Relaxed surfaces of Tb2RhAl3 (R-3m)

Miller indices refer to the conventional cell with roughly a = 5.6 Å, c = 12.9 Å. A slab's termination, or an adsorbate's site, needn't be the most stable one. Unless it was free, the lattice is the bulk crystal's, which may come from another functional.

A (02-21) slab (30 Al, 10 Rh and 20 Tb atoms), relaxed in r2SCAN:
60
Lattice="9.3326 0 0 3.2278 10.4918 0 0 0 27.0741" pbc="T T F"
Rh 3.244 10.484 8.328
Tb 6.264 3.843 8.585
Tb 7.869 9.053 8.592
Al 6.974 0.736 8.823
Al 8.525 5.999 8.844
Al 2.413 0.713 8.871
Al 4.814 8.544 8.882
Tb 9.407 2.799 9.047
Al 3.268 3.277 8.955
Al 4.073 5.949 8.967
Tb 11.049 8.126 9.034
Rh 4.666 1.381 10.018
Rh 6.276 6.742 10.074
Tb 10.89 5.255 10.896
Tb 9.264 0.022 10.966
Al 2.283 2.176 11.198
Al 7.014 2.173 11.158
Al 7.828 4.762 11.151
Al 3.868 7.41 11.211
Al 8.656 7.403 11.164
Al 9.431 9.992 11.171
Tb 4.682 4.302 11.52
Tb 6.3 9.544 11.486
Rh 9.325 2.896 12.349
Rh 10.929 8.102 12.371
Tb 4.647 1.437 13.187
Tb 6.256 6.69 13.18
Al 1.526 0.966 13.537
Al 2.323 3.593 13.515
Al 7.006 3.582 13.534
Al 3.14 6.212 13.537
Al 8.607 8.841 13.54
Al 3.957 8.831 13.559
Tb 7.738 0.495 13.888
Tb 9.356 5.733 13.894
Rh 4.684 4.322 14.703
Rh 6.288 9.528 14.725
Tb 9.313 2.88 15.588
Tb 10.931 8.122 15.554
Al 6.182 2.432 15.903
Al 2.412 5.013 15.863
Al 6.957 5.021 15.91
Al 7.785 7.661 15.923
Al 3.997 10.247 15.876
Al 8.598 10.251 15.916
Tb 3.121 1.91 16.108
Tb 4.722 7.169 16.178
Rh 9.336 5.682 17
Rh 7.719 0.551 17.056
Tb 4.564 4.298 18.04
Tb 6.206 9.625 18.027
Al 2.207 6.475 18.107
Al 3.012 9.147 18.119
Al 0.64 1.219 18.203
Al 1.466 3.88 18.192
Al 7.087 6.425 18.23
Al 5.411 1.196 18.251
Tb 7.743 3.371 18.482
Tb 9.348 8.581 18.489
Rh 3.036 1.94 18.746

A (02-21) slab (15 Al, 5 Rh and 10 Tb atoms), relaxed in r2SCAN with the first 11 atoms held:
30
Lattice="5.4885 0 0 -2.7443 8.92 0 0 0 26.1976" pbc="T T F"
Al 2.744 1.597 11.198
Al -1.372 6.057 11.198
Al 1.372 6.057 11.198
Tb 0 3.22 11.491
Rh 0 8.076 12.368
Tb 2.744 4.011 13.244
Al 1.372 1.175 13.537
Al 4.116 1.175 13.537
Al 0 5.635 13.537
Tb 2.744 7.258 13.83
Rh 0 3.194 14.706
Rh -0.002 0.033 8.297
Tb 0 4.865 8.619
Al 2.744 6.463 8.835
Al 1.378 2.105 8.874
Al 4.108 2.106 8.873
Tb -0.001 8.197 9.034
Rh 2.742 4.038 9.959
Tb 2.743 8.857 10.928
Tb 0 8.053 15.563
Al 0.001 0.817 15.865
Al -1.356 5.185 15.904
Al 1.358 5.185 15.904
Tb 2.747 2.384 16.165
Rh 2.747 7.225 16.957
Tb 0.002 3.147 17.96
Al 1.336 0.208 18.128
Al 4.156 0.208 18.128
Al 2.746 4.861 18.215
Tb 0.002 6.402 18.488

A (10-11) slab (12 Al, 4 Rh and 8 Tb atoms), relaxed in r2SCAN with the first 12 atoms held:
24
Lattice="5.4134 0 0 -2.6311 4.731 0 0 0 31.5879" pbc="T T F"
Tb -1.218 3.9 12.161
Al 1.467 2.321 12.721
Tb 4.152 0.742 13.281
Al 1.467 0.729 14.956
Rh 0.151 3.095 14.956
Al 2.858 3.095 14.956
Tb 4.195 0.716 16.632
Al -1.164 3.868 17.192
Tb 1.521 2.289 17.752
Al -1.164 2.277 19.427
Rh -2.48 4.642 19.427
Al 0.227 4.642 19.427
Tb 1.456 2.327 7.791
Al 4.114 0.764 8.188
Tb -1.251 3.919 8.845
Rh 2.774 1.552 10.439
Al 0.061 1.55 10.47
Al 1.458 3.924 10.47
Tb 1.596 2.245 21.13
Al 4.274 0.67 21.625
Tb -1.153 3.862 22.399
Rh 2.795 1.54 23.567
Al 0.157 1.479 23.943
Al 1.566 3.875 23.943

A (11-23) slab (30 Al, 10 Rh and 20 Tb atoms), relaxed in r2SCAN:
60
Lattice="9.4632 0 0 3.0102 10.4 0 0 0 27.0143" pbc="T T F"
Al 4.098 5.883 7.94
Tb 8.418 4.561 8.468
Tb 9.973 9.71 8.5
Al 11.038 6.572 8.831
Al 9.393 1.422 8.884
Al 5.398 3.868 8.898
Al 6.929 9.089 8.88
Tb 2.328 3.387 9.043
Rh 6.226 6.498 9.094
Tb 3.795 8.72 9.083
Rh 4.748 1.123 9.241
Al 7.047 2.095 9.986
Al 8.593 7.28 9.984
Tb 2.349 0.607 10.838
Tb 3.822 5.814 10.951
Al 8.62 0.135 11.13
Al 10.129 5.313 11.091
Rh 10.853 7.946 11.135
Al 4.625 2.788 11.241
Rh 9.283 2.787 11.184
Al 6.138 7.971 11.224
Tb 6.987 4.871 11.482
Tb 8.486 10.059 11.501
Al 2.21 3.429 12.289
Al 3.755 8.662 12.306
Tb 8.532 7.224 13.243
Tb 7.017 2.032 13.258
Al 3.849 1.546 13.507
Al 9.319 4.146 13.521
Rh 4.581 4.152 13.508
Al 5.354 6.746 13.507
Rh 6.128 9.34 13.506
Al 10.853 9.346 13.494
Tb 0.681 1.061 13.756
Tb 2.177 6.269 13.772
Al 6.954 4.83 14.708
Al 8.499 10.063 14.726
Tb 2.222 3.433 15.513
Tb 3.722 8.622 15.532
Al 3.073 0.304 15.773
Rh 7.878 0.305 15.83
Al 4.571 5.522 15.79
Al 8.542 2.958 15.885
Rh 9.32 5.547 15.88
Al 10.043 8.179 15.924
Tb 6.887 7.678 16.064
Tb 5.35 2.485 16.177
Al 0.652 0.998 17.028
Al 2.116 6.213 17.031
Rh 2.951 1.97 17.773
Tb 6.914 4.772 17.931
Rh 4.483 6.995 17.921
Tb 8.381 10.106 17.971
Al 7.769 1.67 18.13
Al 3.78 4.404 18.134
Al 5.311 9.624 18.116
Al 9.134 6.921 18.183
Tb 10.199 3.782 18.514
Tb 11.754 8.931 18.546
Al 6.611 7.609 19.075

A (01-12) slab (24 Al, 8 Rh and 16 Tb atoms), relaxed in r2SCAN:
48
Lattice="5.4134 0 0 0 10.9771 0 0 0 30.7951" pbc="T T F"
Al 0.191 8.233 7.772
Rh 3.02 8.233 8.157
Tb 4.135 5.614 8.542
Tb 4.135 10.851 8.542
Al 1.425 6.779 9.617
Al 1.425 9.687 9.617
Al 1.436 1.405 9.655
Al 1.436 4.084 9.655
Tb 4.228 2.744 10.626
Tb 4.213 8.233 10.608
Al 2.89 0.021 11.505
Rh 0.148 5.497 11.52
Al 2.89 5.467 11.505
Rh 0.148 10.969 11.52
Tb 1.538 2.744 12.529
Tb 1.529 8.233 12.506
Al 4.253 1.371 13.482
Al 4.253 4.118 13.482
Al 4.253 6.855 13.478
Al 4.253 9.611 13.478
Tb 1.564 5.491 14.415
Tb 1.564 10.975 14.415
Al 0.219 2.744 15.406
Rh 2.927 2.744 15.404
Al 0.235 8.233 15.389
Rh 2.94 8.233 15.391
Tb 4.303 0.002 16.38
Tb 4.303 5.486 16.38
Al 1.614 1.366 17.317
Al 1.614 4.122 17.317
Al 1.614 6.859 17.314
Al 1.614 9.606 17.314
Tb 4.339 2.744 18.29
Tb 4.329 8.233 18.266
Rh 0.306 0.008 19.276
Rh 0.306 5.48 19.276
Al 2.977 5.51 19.29
Al 2.977 10.956 19.29
Tb 1.655 2.744 20.187
Tb 1.639 8.233 20.169
Al 4.431 6.893 21.14
Al 4.431 9.573 21.14
Al 4.443 1.291 21.178
Al 4.443 4.198 21.178
Tb 1.732 0.126 22.254
Tb 1.732 5.363 22.254
Rh 2.847 2.744 22.639
Al 0.263 2.744 23.023

A (11-20) slab (30 Al, 10 Rh and 20 Tb atoms), relaxed in r2SCAN:
60
Lattice="9.3326 0 0 3.2278 8.9416 0 0 0 29.1013" pbc="T T F"
Al 2.52 0.05 7.842
Al 10.041 8.892 7.842
Tb 9.39 1.712 8.931
Tb 3.171 7.229 8.931
Al 3.078 2.27 9.106
Tb 6.189 2.644 9.076
Tb 6.372 6.297 9.076
Al 9.482 6.672 9.106
Rh 4.666 0 9.262
Rh 1.614 4.471 9.529
Al 8.532 4.447 10.323
Al 4.029 4.494 10.323
Al 2.213 0.034 10.493
Al 10.348 8.907 10.493
Rh 6.28 4.471 11.726
Tb 4.695 1.639 11.792
Al 7.801 2.229 11.777
Tb 1.552 2.815 11.837
Tb 11.009 6.126 11.837
Al 4.759 6.713 11.777
Tb 7.866 7.302 11.792
Rh 0 0 11.858
Al 3.993 4.461 13.149
Al 8.567 4.48 13.149
Al 2.334 0 13.21
Al 6.999 0 13.21
Tb 9.346 1.683 14.535
Rh 1.614 4.471 14.543
Tb 3.215 7.258 14.535
Rh 4.666 0 14.559
Al 3.14 2.235 14.551
Tb 6.267 2.787 14.567
Tb 6.293 6.154 14.567
Al 9.42 6.706 14.551
Al 3.947 4.471 15.891
Al 8.614 4.471 15.891
Al 2.287 0.009 15.952
Al 10.273 8.932 15.952
Rh 6.28 4.471 17.243
Tb 4.729 1.656 17.265
Al 7.811 2.242 17.325
Tb 1.586 2.832 17.309
Tb 10.975 6.11 17.309
Al 4.749 6.7 17.325
Tb 7.832 7.286 17.265
Rh 0 0 17.375
Al 4.068 4.436 18.608
Al 8.493 4.505 18.608
Al 7.081 0.023 18.778
Al 5.479 8.918 18.778
Rh 4.666 0 19.573
Rh 1.614 4.471 19.839
Tb 9.424 1.826 20.026
Al 3.202 2.201 19.996
Al 9.358 6.741 19.996
Tb 3.136 7.115 20.026
Tb 6.223 2.759 20.17
Tb 6.337 6.183 20.17
Al 3.76 4.421 21.259
Al 8.8 4.521 21.259

A (21-31) slab (36 Al, 12 Rh and 24 Tb atoms), relaxed in r2SCAN:
72
Lattice="10.8268 0 0 2.4798 11.8825 0 0 0 26.0603" pbc="T T F"
Al 3.793 4.92 7.806
Tb 3.868 0.285 8.044
Tb 9.349 0.253 8.046
Al 5.412 3.024 8.619
Al 10.785 3.028 8.622
Al 6.613 9.116 8.625
Al 12.033 9.118 8.658
Rh 2.613 2.901 8.869
Rh 8.091 2.843 8.998
Tb 6.621 5.847 9.118
Tb 1.24 5.908 9.2
Al 6.655 0.825 9.515
Tb 3.884 7.85 9.49
Al 1.237 0.829 9.554
Tb 9.27 7.979 9.559
Al 9.396 4.722 10.236
Al 4.025 4.674 10.42
Al 5.128 10.564 10.351
Al 10.573 10.606 10.385
Rh 2.45 10.663 10.43
Rh 7.858 10.677 10.435
Tb 3.975 1.512 11.068
Tb 9.393 1.514 11.093
Al 6.528 8.379 11.184
Al 11.967 8.402 11.203
Tb 1.314 3.431 11.439
Tb 6.71 3.438 11.503
Rh 10.669 6.238 12.03
Al 7.999 6.252 12.026
Al 2.582 6.236 12.073
Rh 5.297 6.211 12.101
Al 1.33 0.317 12.232
Al 6.739 0.301 12.229
Tb 3.821 9.049 12.77
Tb 9.239 9.056 12.797
Al 9.381 4.072 13.002
Al 3.925 4.008 13.058
Tb 6.548 10.906 13.264
Tb 11.966 10.914 13.29
Al 6.568 7.779 13.832
Al 11.977 7.763 13.828
Rh 2.638 1.842 14.03
Al 5.307 1.827 14.034
Al 10.725 1.843 13.987
Rh 8.009 1.868 13.959
Tb 1.166 4.649 14.622
Tb 6.597 4.642 14.557
Al 3.82 11.56 14.858
Al 9.258 11.583 14.877
Tb 3.914 6.565 14.967
Tb 9.331 6.568 14.992
Al 9.281 3.406 15.64
Rh 2.51 9.3 15.631
Rh 7.928 9.285 15.625
Al 5.214 9.356 15.675
Al 10.659 9.398 15.709
Al 3.911 3.358 15.825
Tb 4.037 0.101 16.501
Al 6.652 7.254 16.545
Al 12.07 7.25 16.506
Tb 9.423 0.23 16.57
Tb 1.239 2.172 16.86
Tb 6.686 2.233 16.943
Rh 5.215 5.237 17.062
Rh 10.694 5.179 17.191
Al 2.522 5.052 17.439
Al 7.895 5.056 17.441
Al 3.753 10.844 17.402
Al 9.173 10.846 17.436
Tb 3.958 7.827 18.014
Tb 9.439 7.794 18.016
Al 9.514 3.16 18.254

A (20-25) slab (36 Al, 12 Rh and 24 Tb atoms), relaxed in r2SCAN:
72
Lattice="10.9771 0 0 -2.7443 11.8243 0 0 0 25.9661" pbc="T T F"
Tb 0.146 5.035 8.017
Tb 5.262 5.061 8.018
Rh 10.967 0.001 8.144
Al 1.373 2.243 8.62
Al 4.054 2.305 8.642
Al 9.614 2.285 8.607
Al 6.9 2.377 8.628
Al 0.033 8.098 8.662
Al 5.455 8.101 8.686
Tb -0.107 11.201 9.101
Tb 5.595 11.223 9.095
Tb 8.229 9.193 9.357
Tb 2.744 9.147 9.493
Rh 2.74 4.31 9.582
Rh 8.261 4.262 9.655
Al 5.492 0.564 10.217
Al -1.378 6.479 10.26
Al 1.393 6.489 10.346
Al 6.87 6.461 10.26
Al 4.104 6.492 10.381
Al -0.003 0.617 10.451
Tb 5.491 3.649 11.069
Tb -0.006 3.665 11.084
Rh 0.013 8.587 11.251
Rh 5.482 8.58 11.274
Tb 8.201 1.79 11.449
Tb 2.776 1.779 11.457
Al -1.36 10.75 12.015
Al 1.37 10.768 11.975
Al 4.118 10.771 11.976
Al 6.848 10.754 12.014
Al 2.75 4.885 12.16
Al 8.228 4.888 12.153
Tb 2.748 7.968 12.726
Tb 8.225 7.973 12.658
Rh 5.477 1.129 12.924
Rh 0.011 1.142 13.042
Tb -0.003 6.127 13.24
Tb 5.496 6.122 13.308
Al -0.006 9.21 13.806
Al 5.493 9.207 13.814
Al 1.374 3.327 13.991
Al 4.104 3.345 13.951
Al 6.874 3.341 13.952
Al 9.603 3.324 13.99
Tb 2.713 0.491 14.509
Tb 8.264 0.48 14.518
Rh 2.731 5.508 14.715
Rh 8.239 5.515 14.692
Tb 2.75 10.43 14.882
Tb 8.231 10.446 14.897
Al 5.491 1.654 15.515
Al -1.359 7.603 15.585
Al 1.352 7.606 15.62
Al -0.003 1.707 15.749
Al 4.122 7.616 15.706
Al 6.851 7.634 15.707
Rh 5.46 9.833 16.311
Rh 0.004 9.784 16.384
Tb 0.001 4.948 16.473
Tb 5.492 4.902 16.609
Tb 2.852 2.894 16.865
Tb 8.126 2.872 16.871
Al 4.115 0.027 17.346
Al 2.711 5.997 17.304
Al 8.267 5.994 17.28
Al 6.821 11.718 17.338
Al -1.31 11.79 17.324
Al 4.107 11.81 17.359
Rh 5.499 2.27 17.822
Tb 8.459 9.034 17.948
Tb 2.598 9.06 17.949

A (12-32) slab (36 Al, 12 Rh and 24 Tb atoms), relaxed in r2SCAN:
72
Lattice="9.4632 0 0 2.9237 13.9625 0 0 0 25.779" pbc="T T F"
Al 1.614 6.844 7.843
Tb 7.215 2.143 8.11
Rh 9.158 0.259 8.241
Tb 3.902 9.137 8.161
Al 0.773 2.529 8.615
Al 7.017 9.648 8.646
Al 9.927 12.913 8.604
Al 3.898 5.977 8.676
Tb 3.808 2.939 9.037
Tb 10.11 9.742 8.965
Al 2.893 11.843 9.375
Al 6.184 4.811 9.456
Rh 1.585 4.894 9.548
Tb 5.288 13.88 9.641
Tb 8.578 6.939 9.664
Rh 7.837 11.91 9.702
Al 5.475 0.482 10.21
Al 8.622 3.884 10.275
Al 2.352 7.432 10.33
Al 5.35 10.856 10.289
Tb 8.659 0.785 10.783
Tb 5.484 7.754 10.762
Rh 3.035 9.838 11.106
Al 1.549 2.772 11.204
Rh 6.258 2.84 11.175
Al 7.78 9.743 11.188
Tb 10.029 11.889 11.598
Tb 3.86 4.934 11.651
Al 3.899 1.76 11.979
Al 7.071 5.308 11.976
Al 10.138 8.762 11.985
Al 3.771 12.301 11.988
Tb 10.201 5.631 12.374
Tb 6.902 12.619 12.395
Al 6.279 0.728 12.897
Rh 1.591 0.754 12.917
Al 3.097 7.744 12.882
Rh 7.786 7.718 12.863
Tb 8.639 2.841 13.405
Tb 5.399 9.815 13.384
Al 2.305 3.164 13.803
Al 5.478 6.713 13.8
Al 8.529 10.134 13.791
Al 11.626 13.673 13.794
Tb 5.516 3.539 14.128
Tb 2.272 10.546 14.181
Rh 3.119 5.632 14.604
Al 7.827 5.7 14.575
Al 4.52 12.691 14.591
Rh 9.266 12.597 14.673
Tb 3.893 0.718 15.017
Tb 10.181 7.687 14.996
Al 7.025 1.041 15.449
Al 10.218 4.588 15.504
Al 6.951 11.578 15.49
Al 3.901 7.991 15.569
Tb 0.798 1.533 16.115
Tb 7.013 8.555 16.138
Rh 4.464 10.525 16.077
Rh 7.792 3.578 16.231
Al 3.193 3.661 16.323
Al 9.407 10.592 16.404
Tb 5.568 5.533 16.742
Tb 11.654 12.692 16.814
Al 5.479 2.495 17.104
Al 5.284 12.787 17.133
Al 8.604 5.943 17.164
Al 2.373 9.522 17.175
Rh 9.682 8.213 17.538
Tb 8.398 13.298 17.618
Tb 2.161 6.329 17.669
Al 7.762 1.628 17.936
